Relaxed structures from a DFT study of an O vacancy near the interface of amorphous HfO2 on amorphous InGaZnO4

They can include metastable forms and reference structures, such as a clean host or a free molecule. Learned potentials proposed many of the starting structures, and made any amorphous part.

A periodic cell (Ga20Hf40In20O159Zn20), relaxed in HSE06:
259
Lattice="11 0 0 0 11 0 0 0 26.3517" pbc="T T T"
O 7.938 1.051 0.072
O 6.051 8.361 0.074
In 1.708 9.312 0.242
O 4.379 5.693 0.404
O 5.176 0.079 0.51
O 3.426 8.27 0.674
Ga 0.821 4.22 0.754
O 10.38 5.521 0.922
Zn 5.138 2.013 1.024
In 9.663 1.974 0.988
O 0.218 7.915 1.146
O 7.618 9.71 1.488
Zn 6.986 7.419 1.554
O 7.212 5.321 1.688
In 4.849 9.531 1.809
O 1.868 5.278 1.914
In 9.671 9.431 1.862
Zn 7.239 0.549 1.982
In 1.841 1.015 2.047
O 0.647 2.772 2.028
O 0.792 10.216 1.98
In 3.644 6.549 2.149
O 3.591 2.137 2.26
Ga 9.008 5.378 2.293
O 8.781 7.369 2.291
O 6.505 2.346 2.441
Ga 0.618 6.595 2.438
O 9.276 0.626 2.612
O 5.365 7.712 2.743
O 9.193 3.502 2.774
Zn 2.905 3.788 2.937
Zn 6.149 4.204 2.913
O 3.205 10.412 2.889
O 1.994 7.619 3.109
O 5.87 10.803 3.394
O 4.483 4.925 3.468
Ga 1.724 9.373 3.485
O 10.429 5.809 3.641
Zn 4.292 0.922 3.72
Zn 7.96 2.385 3.838
O 10.336 9.143 3.913
In 0.031 3.557 4.122
O 1.026 1.062 4.186
In 10.19 0.141 4.531
O 7.63 5.975 4.524
In 9.134 7.493 4.513
O 2.003 4.096 4.601
In 5.803 7.227 4.725
Ga 6.877 10.387 4.838
O 3.706 6.946 4.979
O 7.333 8.66 4.965
O 6.719 3.31 5.076
O 8.226 0.746 5.172
O 2.045 9.505 5.322
O 3.752 1.658 5.405
In 3.61 4.952 5.553
Ga 7.228 4.851 5.922
In 1.977 0.673 6.048
Zn 5.385 2.214 6.109
Ga 3.011 8.144 6.137
O 6.043 0.137 6.312
O 5.627 5.689 6.317
O 9.906 7.495 6.475
O 10.942 10.725 6.469
O 4.763 8.574 6.715
Ga 10.687 3.196 6.775
Zn 0.336 8.8 6.821
Ga 7.744 1.049 7.055
O 8.3 4.96 7.419
O 1.824 7.528 7.375
Ga 4.879 10.243 7.453
O 0.973 1.97 7.563
O 9.216 2.257 7.607
O 3.281 4.596 7.573
O 0.054 4.813 7.636
O 3.102 10.718 7.645
O 6.475 2.301 7.708
Ga 9.744 6.135 7.652
Zn 5.543 7.055 7.723
Zn 1.74 5.7 8.121
O 8.459 10.683 8.062
In 10.398 0.503 8.383
O 7.178 7.378 8.685
O 0.563 9.611 8.846
In 7.838 3.497 8.914
O 5.734 10.496 9.025
Zn 2.009 2.348 9.126
Ga 2.357 10.055 9.232
Ga 4.211 4.606 9.252
O 4.509 6.512 9.262
In 7.54 9.288 9.261
O 10.193 6.786 9.378
Zn 5.509 1.47 9.459
O 3.927 2.755 9.528
O 6.107 4.543 9.991
O 3.611 8.975 10.013
O 2.404 5.476 10.126
Ga 10.865 8.438 10.107
O 2.146 0.541 10.237
O 7.205 2.007 10.269
O 10.096 1.003 10.357
In 6.324 6.666 10.534
O 8.978 4.035 10.627
Ga 3.154 7.207 10.557
O 9.235 9.14 10.623
Ga 9.607 5.759 10.807
O 1.359 2.825 10.926
O 1.371 7.96 11.071
O 6.454 8.84 11.068
Ga 4.895 9.909 11.107
O 5.021 0.736 11.291
In 8.356 0.722 11.363
Zn 0.644 0.673 11.522
In 3.366 1.909 11.547
Ga 1.699 4.474 11.63
O 8.153 6.507 11.624
Zn 6.815 3.429 11.679
O 10.986 5.259 11.909
O 4.547 6.791 11.88
O 3.475 3.971 12.157
In 9.865 3.295 12.476
O 0.287 9.999 12.531
In 8.553 8.511 12.551
O 4.225 9.476 12.786
O 7.948 2.222 12.88
Ga 4.47 5.269 12.881
Ga 1.04 8.37 12.953
O 8.028 10.564 12.994
O 10.785 1.609 13.168
O 6.186 4.571 13.15
O 2.633 1.072 13.299
O 1.995 6.74 13.438
O 10.371 7.541 13.354
Zn 5.506 8.31 13.488
O 1.145 3.962 13.593
Zn 7.738 5.854 13.735
O 7.212 7.692 13.848
Zn 10.322 10.77 13.947
O 9.375 4.662 13.988
Hf 0.213 5.777 14.127
Zn 3.254 10.381 14.143
Hf 1.434 2.168 14.457
Hf 7.423 0.994 14.605
O 4.255 5.55 14.711
O 1.841 8.893 14.733
O 5.658 2.28 15.067
Hf 2.985 7.175 15.253
O 4.71 8.243 15.325
O 8.977 10.912 15.347
Hf 5.66 4.259 15.394
O 0.678 0.341 15.498
O 8.442 2.378 15.701
O 7.333 5.223 15.686
O 6.103 10.853 15.726
O 2.88 2.644 15.846
O 1.642 5.708 15.808
O 0.097 2.803 15.93
O 10.2 6.032 15.921
O 3.349 10.775 16.053
Hf 9.187 4.287 16.188
Hf 4.539 1.281 16.526
Hf 10.001 1.167 16.554
Hf 1.315 9.757 16.713
Hf 5.855 9.048 16.775
O 7.522 8.04 16.933
O 2.412 7.877 17.13
O 10.82 8.264 17.135
O 5.386 4.266 17.33
Hf 0.611 6.417 17.443
Hf 1.771 3.346 17.488
O 10.893 4.34 17.648
O 10.496 10.609 17.785
O 5.106 7.409 17.903
O 8.315 4.605 17.954
O 5.861 1.465 18.051
Hf 6.751 6.1 18.143
Hf 9.05 8.739 18.131
O 9.333 1.957 18.288
O 3.48 2.274 18.264
O 2.267 10.262 18.354
O 2.111 5.141 18.547
O 5.112 9.914 18.52
O 7.965 10.385 18.546
O 1.039 1.985 18.673
Hf 3.553 8.493 19.009
Hf 5.231 3.205 19.158
O 8.139 7.169 19.198
Hf 9.842 3.733 19.287
O 10.595 6.129 19.318
Hf 9.692 0.38 19.631
Hf 6.323 0.238 19.746
Hf 2.566 0.832 19.689
O 5.836 5.28 19.686
O 1.672 7.755 19.684
O 9.996 9.002 19.949
O 6.841 2.489 20.194
O 4.563 1.251 20.377
Hf 1.38 5.749 20.37
O 8.637 4.726 20.515
O 0.543 0.153 20.613
O 3.002 9.903 20.617
O 9.733 2.158 20.727
O 0.417 4.02 20.732
O 4.264 7.575 20.653
O 4.18 3.804 20.796
O 8.122 0.137 20.914
Hf 9.258 6.617 20.901
Hf 0.806 9.106 21.032
O 2.279 1.975 21.404
O 6.004 9.887 21.438
Hf 4.671 5.697 21.587
O 0.154 6.993 21.742
Hf 7.549 3.524 21.759
Hf 0.383 2.21 21.883
O 7.938 7.773 21.863
O 2.546 5.906 21.98
Hf 4.191 9.199 22.249
Hf 4.137 2.303 22.326
O 6.505 5.183 22.274
Hf 7.917 9.724 22.365
O 2.079 8.654 22.601
O 10.091 9.508 22.563
O 8.934 5.539 22.846
O 4.063 0.199 22.851
O 6.187 2.404 22.912
O 5.082 7.359 23.084
O 8.787 2.788 23.198
O 4.141 4.242 23.216
Hf 1.523 6.928 23.443
O 0.59 0.77 23.463
O 0.432 3.344 23.546
Hf 7.255 6.678 23.567
O 8.522 0.057 24.018
O 7.263 8.729 24.09
O 3.25 2.067 24.305
Hf 9.698 4.353 24.322
Hf 10.411 10.345 24.367
Hf 7.383 1.924 24.545
O 3.971 9.24 24.496
O 6.133 0.282 24.618
O 0.091 5.968 24.595
O 2.939 6.304 24.695
Hf 4.134 0.205 24.882
O 5.894 5.829 24.876
O 0.622 8.576 24.901
Hf 1.205 1.986 25.02
Hf 3.939 4.314 25.175
O 8.504 6.358 25.242
Hf 4.576 7.387 25.292
O 8.139 3.633 25.439
O 5.482 3.08 25.809
Hf 7.293 9.959 25.767
O 10.669 3.225 25.942
Hf 10.168 7.207 25.879
O 9.317 9.188 25.901
O 10.851 0.67 25.959
O 2.205 3.62 26.01
O 2.398 0.33 26.146
Zn 6.769 4.742 26.243

A periodic cell (Ga40Hf80In40O319Zn40, charge +2), relaxed in HSE06:
519
Lattice="11 11 0 -11 11 0 0 0 26.3517" pbc="T T T"
O -3.08 12.039 0.014
O -4.98 8.356 0.099
O 6.074 8.364 0.122
O 7.875 12.099 0.089
In 1.702 9.284 0.195
In 1.734 20.231 0.239
O 4.387 5.697 0.437
O 5.235 11.035 0.445
O -5.789 11.068 0.458
Ga 0.896 4.266 0.7
O -7.542 8.197 0.671
O 3.437 8.295 0.686
Ga 0.684 15.231 0.689
In -1.291 12.792 0.832
O 4.147 16.355 0.755
In -1.382 2.064 0.924
O -0.57 5.608 0.911
Zn 5.382 12.955 0.946
Zn -5.78 13.011 1.014
O -0.736 16.466 0.958
O 0.182 8 1.12
O 0.299 18.798 1.108
O -3.398 9.723 1.478
O 7.642 9.792 1.529
Zn -4.039 7.446 1.582
Zn 7.017 7.482 1.625
O -3.846 5.354 1.73
In 2.005 11.988 1.745
In -6.115 9.541 1.787
In 4.895 9.557 1.82
O 0.598 13.555 1.758
O -3.738 16.348 1.795
O 0.732 21.203 1.823
In -1.343 9.456 1.87
In -9.115 11.963 1.882
Zn 3.378 15 1.932
In -1.309 20.478 1.878
O 0.741 2.761 1.966
O 1.843 5.279 1.972
O 0.835 10.273 1.998
Zn -3.733 11.565 1.998
Zn 7.321 11.589 2.124
O 3.684 13.15 2.074
Ga -2.012 5.46 2.205
In 3.663 6.546 2.181
O -7.36 13.097 2.211
O 1.604 16.007 2.218
O -2.238 7.387 2.303
O -2.185 18.472 2.282
Ga 0.612 6.672 2.38
O -4.367 13.399 2.373
In 3.634 17.686 2.361
O 6.546 13.368 2.482
Ga -1.983 16.448 2.496
Ga 0.62 17.634 2.516
O -1.762 3.629 2.629
O -1.709 11.623 2.557
O 9.279 11.834 2.681
O -5.611 7.746 2.831
O 5.369 7.737 2.775
O -7.807 10.351 2.783
O 3.255 10.536 2.829
Zn 2.962 3.711 2.944
Zn -4.835 15.2 2.96
O 2.008 7.667 3.058
O -1.666 14.602 3.128
Zn 6.206 15.198 3.054
O 1.961 18.724 3.129
Ga 1.831 9.431 3.404
O -5.145 10.839 3.362
O 5.86 10.835 3.421
O 4.468 4.897 3.47
O 4.402 15.781 3.495
O -0.55 5.891 3.626
Ga -9.417 9.56 3.553
Zn -6.802 11.843 3.703
Zn 4.362 12.098 3.653
In 0.344 14.455 3.663
O -0.587 17.008 3.733
In 0.128 3.824 3.769
O -0.718 9.182 3.914
Zn -3.014 13.409 3.883
Zn 8.188 13.46 3.901
O -0.626 20.292 3.933
O -9.765 11.584 4.062
O 0.823 12.413 4.344
In -1.885 7.526 4.539
In -0.824 11.162 4.549
O -3.312 17.039 4.523
O 1.999 4.018 4.607
O -3.393 6.011 4.639
In 10.219 11.366 4.601
In -1.82 18.621 4.577
In 5.822 7.262 4.756
Ga -4.129 10.407 4.795
O 3.69 6.953 4.937
In -5.184 7.259 4.854
Ga 6.852 10.417 4.881
O 3.696 17.849 4.913
O -3.659 8.692 4.956
O 7.335 8.696 5.001
O 6.782 14.322 5.042
O -4.313 14.368 5.047
O -2.795 11.748 5.127
O 1.535 15.132 5.134
O -0.773 2.65 5.193
O 2.159 9.62 5.216
O 8.197 11.706 5.251
O 3.743 12.856 5.333
O -8.923 9.419 5.384
O -7.26 12.626 5.381
In 3.6 15.807 5.429
In 3.615 4.965 5.529
Ga -3.722 15.89 5.908
Ga -3.792 4.827 5.996
In 2.017 11.693 6.005
Ga -7.955 8.055 6.107
Ga 2.991 8.178 6.074
In -8.973 11.594 6.077
Zn -5.638 13.22 6.083
Zn 5.435 13.2 6.113
O 5.653 5.718 6.286
O -4.976 11.079 6.296
O 5.967 11.166 6.33
O -5.451 5.575 6.357
O -1.133 7.497 6.505
O 0.02 10.731 6.469
O -1.024 18.534 6.527
O -0.008 21.758 6.502
O -6.179 8.437 6.704
O 4.746 8.559 6.693
Zn 0.417 19.823 6.831
Ga -0.312 3.078 6.934
Zn 0.268 8.808 6.915
Ga 1.223 14.776 6.9
Ga -3.316 11.979 7.076
Ga 7.776 12.03 7.104
O 1.798 7.54 7.294
O 0.076 4.8 7.445
Ga -6.085 10.135 7.448
O 2.907 15.495 7.373
O -2.645 15.981 7.402
O 3.299 4.594 7.533
O -2.704 4.917 7.483
Ga 4.866 10.212 7.468
O 1.179 13.034 7.54
O 1.958 18.63 7.495
O 1.035 1.937 7.583
Ga -1.257 6.096 7.639
O 3.097 10.717 7.637
O -1.917 13.138 7.559
Zn 5.526 7.046 7.726
O -7.844 10.652 7.67
O -4.614 13.265 7.694
O 6.527 13.307 7.722
Ga -1.193 17.134 7.667
O -1.757 2.205 7.77
Zn -5.551 6.861 7.827
O 0.218 15.966 7.819
O -2.527 10.553 7.984
Zn 1.755 5.696 8.068
O 8.465 10.636 8.084
In -0.661 11.617 8.284
In 10.415 11.419 8.441
Zn 1.897 16.938 8.383
O -3.897 7.304 8.722
O 7.157 7.358 8.692
O 0.556 9.599 8.845
In -3.074 14.413 8.818
O 0.575 20.578 8.879
In -3.119 3.452 9.004
O -5.245 10.433 9.021
O 5.735 10.452 9.032
Zn 2.028 2.274 9.166
Ga 4.232 4.57 9.218
O 4.497 6.475 9.248
In -3.436 9.22 9.232
Ga -8.611 9.979 9.244
Ga 2.349 10.002 9.21
Zn 2.147 13.188 9.179
In 7.539 9.252 9.286
O -0.768 6.734 9.355
Zn -5.492 12.45 9.414
O 4.48 17.286 9.388
O -0.839 17.809 9.432
Zn 5.589 12.408 9.482
O -7.081 13.737 9.533
O 4.03 13.711 9.505
Ga 4.312 15.485 9.937
O -7.335 8.897 10.018
O 3.619 8.928 9.976
O -4.897 15.508 9.959
O 2.375 5.45 10.08
Ga -0.123 8.417 10.101
O -3.774 12.964 10.211
Ga -0.151 19.441 10.157
O -8.811 11.472 10.261
O 2.206 11.464 10.273
O -0.884 12.001 10.309
O 7.258 12.945 10.317
O 6.231 15.509 10.262
O 2.336 16.54 10.293
O -0.845 0.953 10.4
In 6.324 6.614 10.525
Ga 3.149 7.166 10.542
O -1.916 4.001 10.648
In -4.617 6.679 10.623
O -1.752 9.1 10.617
O -2.058 15.011 10.6
Ga 3.149 18.228 10.732
O -1.78 20.156 10.668
Ga -1.346 5.742 10.822
Ga -1.407 16.721 10.813
O 1.363 2.778 10.948
O 1.524 13.764 10.96
O 1.38 7.944 11.074
O -4.505 8.833 11.083
O 6.452 8.794 11.091
Ga -6.065 9.902 11.087
Ga 4.888 9.851 11.101
O 1.377 19.015 11.123
O -5.945 11.729 11.265
In -2.647 11.675 11.304
O 5.072 11.674 11.31
In 8.427 11.674 11.413
Zn 0.638 11.654 11.481
Ga 1.705 4.449 11.6
Zn -10.303 11.624 11.572
In 3.425 12.816 11.596
In -7.604 12.887 11.558
Zn -4.205 14.408 11.594
O -2.854 17.469 11.648
O -2.78 6.5 11.655
Ga 1.683 15.427 11.682
Zn 6.887 14.383 11.81
O 3.747 15.036 11.848
O 0.035 5.279 11.929
O 4.54 6.758 11.862
O -0.062 16.146 11.939
O -6.404 6.808 11.969
O 3.46 3.955 12.16
In -1.073 3.288 12.516
O 0.319 10.008 12.531
In -1.241 14.253 12.465
In -2.39 8.504 12.573
In -2.464 19.479 12.577
O 0.245 20.978 12.584
O 4.19 9.428 12.772
O -6.754 9.48 12.768
O -3.082 13.184 12.841
Ga 4.472 5.244 12.874
O 7.988 13.192 12.928
Ga 4.539 16.265 12.946
Ga 1.066 8.368 12.96
O -2.9 10.559 12.978
Ga 1.02 19.368 13.005
O 8.07 10.54 13.058
O -0.157 12.653 13.137
O -4.815 15.531 13.12
O -0.219 1.571 13.199
O -8.375 12.038 13.287
O 6.237 15.575 13.269
O -0.597 7.546 13.381
O 2.737 12.086 13.38
O 2.005 17.736 13.438
O -0.626 18.483 13.359
O 2.012 6.731 13.459
Zn -5.469 8.328 13.495
Zn 5.491 8.269 13.469
O 1.116 3.924 13.602
O 1.394 14.998 13.558
Zn -3.271 16.818 13.713
Zn -3.218 5.878 13.808
O -3.763 7.705 13.853
O 7.195 7.658 13.862
Zn -0.657 10.796 13.93
O -1.615 4.661 14.011
Zn 10.269 10.759 13.984
O -1.594 15.614 14.006
Hf 0.237 5.767 14.143
Zn -7.735 10.356 14.137
Hf 0.221 16.744 14.127
Zn 3.293 10.337 14.178
Hf 1.435 2.134 14.464
Hf 1.466 13.178 14.456
Hf -3.567 11.977 14.593
O 4.27 5.54 14.704
O 1.848 8.885 14.744
Hf 7.438 11.991 14.657
O 4.216 16.475 14.742
O 1.838 19.875 14.751
O -5.334 13.26 15.053
O 5.675 13.282 15.103
Hf 2.993 7.155 15.265
O -6.288 8.197 15.315
O 4.704 8.244 15.317
O -1.998 10.919 15.337
Hf 2.978 18.149 15.265
O 8.972 10.912 15.426
Hf -5.332 15.239 15.378
Hf 5.686 15.252 15.44
O -10.322 11.326 15.529
O 0.696 11.352 15.498
O -4.886 10.826 15.699
O 6.095 10.852 15.742
O -2.549 13.372 15.68
O 8.459 13.389 15.737
O -3.657 16.197 15.652
O -3.66 5.255 15.759
O 1.651 5.682 15.828
O -8.109 13.632 15.829
O 1.633 16.687 15.818
O 0.121 2.8 15.943
O -0.789 6.037 15.934
O 2.89 13.635 15.87
O 0.109 13.832 15.889
O -0.8 17.024 15.911
O -7.634 10.745 16.043
O 3.36 10.748 16.083
Hf -1.804 4.297 16.22
Hf -1.817 15.282 16.186
Hf -0.98 12.182 16.542
Hf -6.467 12.27 16.501
Hf 4.533 12.272 16.542
Hf -0.977 1.177 16.6
Hf -9.702 9.734 16.719
Hf 1.308 9.749 16.709
Hf -5.161 9.038 16.765
Hf 5.836 9.048 16.776
O -3.491 8.046 16.937
O 7.51 8.057 16.938
O 2.404 7.868 17.134
O -0.182 8.267 17.144
O 2.399 18.855 17.136
O -0.195 19.257 17.142
O -5.608 15.271 17.317
O 5.387 15.285 17.373
Hf 0.596 17.408 17.449
Hf 1.762 3.347 17.467
Hf 0.614 6.418 17.459
Hf 1.77 14.351 17.494
O -0.115 15.336 17.645
O -0.119 4.334 17.66
O -0.527 10.614 17.784
O 10.474 10.595 17.831
O -5.91 7.398 17.905
O 5.086 7.409 17.903
O -2.684 4.608 17.993
O -5.157 12.454 18.025
O -2.697 15.631 17.954
Hf -1.957 8.746 18.125
O 5.85 12.466 18.065
Hf -1.964 19.746 18.143
Hf -4.256 6.099 18.156
O -7.531 13.276 18.243
Hf -4.267 17.106 18.151
O -1.674 1.97 18.316
O -8.732 10.241 18.344
O -1.664 12.991 18.263
O 3.473 13.277 18.279
O 2.246 10.246 18.36
O -5.898 9.902 18.516
O 5.1 9.914 18.532
O -3.038 10.399 18.543
O 1.035 1.95 18.623
O 2.103 5.135 18.552
O 7.957 10.389 18.588
O 1.034 12.959 18.64
O 2.1 16.146 18.558
Hf -7.461 8.481 19
Hf 3.536 8.492 19.008
Hf -5.793 14.202 19.13
O -2.878 7.181 19.203
Hf 5.22 14.206 19.169
O -2.89 18.177 19.2
Hf -1.177 3.769 19.314
O -0.417 6.108 19.329
Hf -1.188 14.787 19.287
O -0.418 17.113 19.329
Hf -1.346 11.414 19.605
Hf 9.651 11.402 19.649
O -5.154 5.283 19.727
O 1.661 7.743 19.68
Hf -4.697 11.236 19.725
Hf -8.45 11.83 19.653
Hf 2.552 11.828 19.676
O -5.173 16.274 19.689
O 1.658 18.752 19.693
Hf 6.303 11.233 19.763
O -1.02 8.933 19.951
O -1.024 19.903 19.988
O -4.171 13.48 20.14
O 6.833 13.501 20.196
O -6.455 12.252 20.348
Hf 1.371 5.737 20.376
O 4.552 12.265 20.387
Hf 1.368 16.754 20.383
O -2.369 15.773 20.549
O -2.362 4.766 20.568
O -8.031 9.902 20.617
O 2.982 9.906 20.616
O -10.499 11.145 20.611
O 0.496 11.161 20.595
O -1.296 2.176 20.746
O 0.424 4 20.728
O -6.752 7.579 20.658
O 4.256 7.586 20.663
O -1.326 13.192 20.712
O 0.417 15.011 20.704
O -6.84 14.811 20.776
O 4.152 14.821 20.796
Hf -1.754 6.678 20.909
O -2.897 11.136 20.907
O 8.098 11.153 20.946
Hf -1.755 17.693 20.906
Hf 0.788 9.102 21.017
Hf 0.791 20.099 21.045
O -5.024 9.892 21.424
O -8.741 12.967 21.358
O 2.259 12.975 21.383
O 5.974 9.908 21.459
Hf 4.666 5.695 21.582
Hf 4.649 16.708 21.583
O 0.153 6.987 21.744
Hf -3.487 14.515 21.705
Hf -3.493 3.552 21.753
Hf 0.355 13.211 21.824
O 0.155 17.995 21.77
Hf 0.373 2.186 21.86
O -3.116 7.775 21.898
O -3.114 18.817 21.866
O 2.545 5.907 21.983
O 2.529 16.912 22.009
Hf -6.841 9.226 22.225
Hf 4.176 9.191 22.237
O -4.539 5.193 22.34
Hf -6.897 13.312 22.288
Hf 4.112 13.316 22.307
O -4.497 16.184 22.274
Hf -3.133 9.744 22.368
Hf 7.891 9.759 22.41
O -0.93 9.479 22.527
O 2.065 8.659 22.596
O 2.065 19.643 22.618
O -0.943 20.523 22.588
O -6.954 11.211 22.823
O 4.013 11.217 22.84
O -4.86 13.403 22.845
O -2.098 5.601 22.894
O 6.146 13.421 22.899
O -2.062 16.649 22.871
O -5.953 7.371 23.105
O 5.091 7.358 23.09
O -2.273 2.833 23.206
O 4.142 4.257 23.208
O -2.288 13.832 23.191
O 4.11 15.266 23.213
Hf 1.525 6.931 23.441
O 0.561 11.786 23.408
O 0.588 0.771 23.453
O 0.395 3.345 23.519
O 0.409 14.362 23.489
Hf -3.78 17.709 23.547
Hf 1.501 17.924 23.473
Hf -3.789 6.689 23.594
O -2.491 11.032 23.989
O -3.812 8.73 24.103
O 7.25 8.746 24.131
O 8.523 11.079 24.062
O -7.805 13.065 24.239
Hf -1.306 4.365 24.302
Hf -0.612 10.334 24.305
O 3.238 13.116 24.323
Hf -1.357 15.371 24.286
Hf -0.591 21.362 24.387
O 3.986 9.244 24.487
O -7.056 9.291 24.484
Hf -3.745 13.006 24.548
Hf 7.343 12.965 24.546
O 0.064 5.988 24.58
O -4.878 11.276 24.55
O 6.139 11.293 24.562
O 0.067 16.96 24.646
O 2.944 6.346 24.713
Hf 4.15 11.208 24.841
O 2.943 17.322 24.783
O 0.606 8.572 24.872
Hf -6.872 11.275 24.854
Hf 1.179 13.028 24.922
O -5.137 16.805 24.892
O 0.602 19.567 24.904
Hf 1.193 2.032 24.982
O -5.241 5.837 25.016
Hf 4.039 4.326 25.171
Hf -6.459 7.503 25.238
Hf 3.945 15.316 25.157
O -2.564 6.386 25.297
Hf 4.576 7.407 25.32
O -2.567 17.354 25.29
O -2.912 14.677 25.427
O -2.814 3.638 25.498
Hf -3.732 9.989 25.747
O -5.527 13.916 25.672
O 5.536 14.072 25.731
Hf -0.865 7.238 25.848
Hf 7.278 10.008 25.801
O -0.396 14.198 25.845
O -0.191 0.769 25.928
O -0.29 3.318 25.933
O -1.703 9.213 25.872
O -0.082 11.624 25.889
Hf -0.874 18.206 25.923
O -1.68 20.203 25.946
O 2.268 3.648 25.975
O 2.152 14.671 26.022
O -8.611 11.318 26.119
O 2.425 11.287 26.09
Zn -4.194 4.755 26.271
Zn -3.986 16.021 26.265
